Relaxed surfaces of CdSbAs (Pna21)

Miller indices refer to the conventional cell with roughly a = 10.7 Å, b = 6.0 Å, c = 5.9 Å. A slab's termination, or an adsorbate's site, needn't be the most stable one. Unless it was free, the lattice is the bulk crystal's, which may come from another functional.

A (100) slab (4 As, 4 Cd and 4 Sb atoms), relaxed in r2SCAN:
12
Lattice="5.8883 0 0 0 6.0056 0 0 0 23.112" pbc="T T F"
As 3.86 5.675 7.222
Cd 5.691 3.87 7.713
Sb 5.011 1.37 8.814
Sb 2.221 4.496 8.95
As 1.075 0.378 10.335
Cd 3.01 2.227 10.613
Cd 0.065 5.23 12.499
As 4.019 3.38 12.777
Sb 5.166 1.494 14.162
Sb 2.067 4.373 14.298
Cd 2.747 0.867 15.399
As 0.916 2.673 15.89

A (110) slab (8 As, 8 Cd and 8 Sb atoms), relaxed in r2SCAN:
24
Lattice="5.8883 0 0 0 12.2394 0 0 0 24.3986" pbc="T T F"
Sb 5.191 10.072 8.048
Sb 1.712 4.228 8.112
Cd 2.981 1.827 8.312
As 3.934 5.681 8.328
Cd 3.208 8.162 8.848
As 4.163 12.074 9.365
As 1.004 9.262 9.955
As 0.907 3.701 10.578
Cd 0.113 1.195 10.793
Sb 4.793 5.459 10.772
Sb 2.102 11.419 10.929
Cd 5.749 7.909 11.986
Cd 2.805 4.33 12.413
Sb 5.046 0.82 13.469
Sb 1.849 6.78 13.626
Cd 3.057 11.044 13.606
As 3.851 8.538 13.821
As 3.949 2.977 14.444
As 1.219 0.166 15.033
Cd 0.264 4.078 15.55
As 0.99 6.558 16.07
Cd 0.037 10.413 16.086
Sb 4.656 8.012 16.287
Sb 2.246 2.168 16.351

A (010) slab (8 As, 8 Cd and 8 Sb atoms), relaxed in r2SCAN:
24
Lattice="5.8883 0 0 0 10.6647 0 0 0 27.9929" pbc="T T F"
Sb 5.235 0.329 7.989
Cd 3.019 9.429 8.007
As 0.812 9.144 9.275
As 3.827 1.558 9.842
Cd 0.202 6.926 10.693
Sb 2.204 4.984 10.845
Sb 2.051 10.606 11.093
Cd 5.736 1.643 11.717
As 3.855 6.691 12.093
As 1 3.788 12.844
Cd 2.923 8.894 13.284
Sb 5.01 5.304 13.979
Sb 5.01 10.637 14.013
Cd 2.923 3.562 14.709
As 1 9.12 15.149
As 3.855 1.359 15.9
Cd 5.736 6.975 16.276
Sb 2.051 5.274 16.9
Sb 2.204 10.317 17.148
Cd 0.202 1.593 17.3
As 3.827 6.89 18.151
As 0.812 3.812 18.718
Cd 3.019 4.097 19.986
Sb 5.235 5.661 20.004

A (201) slab (12 As, 12 Cd and 12 Sb atoms), relaxed in r2SCAN with the first 12 atoms held:
36
Lattice="6.0056 0 0 0 15.8878 0 0 0 24.1742" pbc="T T F"
Sb 4.493 2.879 11.142
Sb 4.515 10.823 11.142
As 3.442 0.45 11.293
As 5.567 8.394 11.293
As 2.564 4.592 11.481
As 0.439 12.536 11.481
Cd 3.703 6.802 12.411
Cd 5.305 14.746 12.411
Sb 1.512 0.618 13.032
Cd 0.701 3.322 12.955
Sb 1.491 8.562 13.032
Cd 2.302 11.266 12.955
As 3.351 4.8 7.24
Sb 4.527 7.133 7.247
As 5.657 12.744 7.24
Sb 4.481 15.076 7.247
As 0.131 0.9 7.872
As 2.871 8.844 7.872
Cd 5.147 3.279 8.418
Cd 3.862 11.223 8.418
Sb 1.488 4.885 9.044
Sb 1.514 12.829 9.044
Cd 0.932 7.64 9.143
Cd 2.07 15.584 9.143
Sb 4.53 6.431 15.073
Sb 4.478 14.375 15.073
As 5.538 3.982 15.244
As 3.47 11.926 15.244
As 2.59 0.242 15.448
As 0.413 8.186 15.448
Cd 3.224 2.863 15.99
Cd 5.784 10.807 15.99
Cd 2.082 6.368 16.506
Cd 0.921 14.312 16.506
Sb 1.073 3.964 17.415
Sb 1.93 11.908 17.415
